Relaxed point defects in Ba2AlSe3 (C2/m)

Each is one defect in a periodic cell, named by the atoms that it adds and removes. Nearby atoms may have rearranged, and its site needn't be the most stable one. Unless it was free, the lattice is the bulk crystal's, which may come from another functional.

One Se vacancy (Al10Ba20Se29), relaxed in r2SCAN+rVV10:
59
Lattice="0 -12.8556 0 -10.1853 -12.8556 8.4048 -9.0122 6.4278 -8.1777" pbc="T T T"
Ba -9.003 -2.112 -8.168
Ba -9.003 2.112 -8.168
Al -8.939 -6.428 -6.957
Se -7.757 -4.422 -6.17
Se -7.757 4.422 -6.17
Se -11.239 -6.428 -6.101
Se -7.418 0 -6.119
Ba -6.423 -2.289 -4.065
Ba -6.423 2.289 -4.065
Ba -10.256 -8.69 -4.002
Ba -10.256 -4.166 -4.002
Se -13.107 -12.856 -1.952
Se -5.051 -8.437 -1.992
Se -5.051 -4.418 -1.992
Se -5.421 0 -2.021
Se -8.874 -10.824 -1.936
Se -12.727 -8.47 -1.893
Se -9.363 -6.428 -1.87
Se -12.727 -4.385 -1.893
Se -8.874 -2.031 -1.936
Se -16.546 -14.899 -1.813
Se -16.546 -10.813 -1.813
Al -7.725 -12.856 -1.167
Al -3.892 -6.428 -1.19
Al -15.386 -12.856 -1.07
Al -11.661 -6.428 -0.96
Ba -3.844 -10.745 0.033
Ba -3.844 -2.11 0.033
Ba -15.324 -17.191 0.122
Ba -11.512 -14.942 0.123
Ba -11.512 -10.77 0.123
Ba -15.324 -8.52 0.122
Ba -7.72 -8.513 0.114
Ba -7.72 -4.343 0.114
Al -7.63 -12.856 1.333
Al -3.782 -6.428 1.309
Al -15.307 -12.856 1.43
Al -11.863 -6.428 1.604
Se -10.394 -17.247 2.094
Se -6.473 -14.884 2.095
Se -6.473 -10.827 2.095
Se -10.394 -8.464 2.094
Se -2.623 -8.461 2.067
Se -2.623 -4.394 2.067
Se -14.163 -14.911 2.184
Se -9.926 -12.856 2.195
Se -14.163 -10.8 2.184
Se -6.086 -6.428 2.16
Ba -5.086 -16.98 4.194
Ba -8.951 -15.179 4.203
Ba -8.951 -10.532 4.203
Ba -5.086 -8.731 4.194
Ba -12.752 -21.549 4.292
Ba -12.752 -17.018 4.292
Se -7.924 -12.856 6.258
Se -11.387 -23.676 6.369
Se -11.768 -19.283 6.372
Se -11.387 -14.89 6.369
Al -10.221 -12.856 7.123
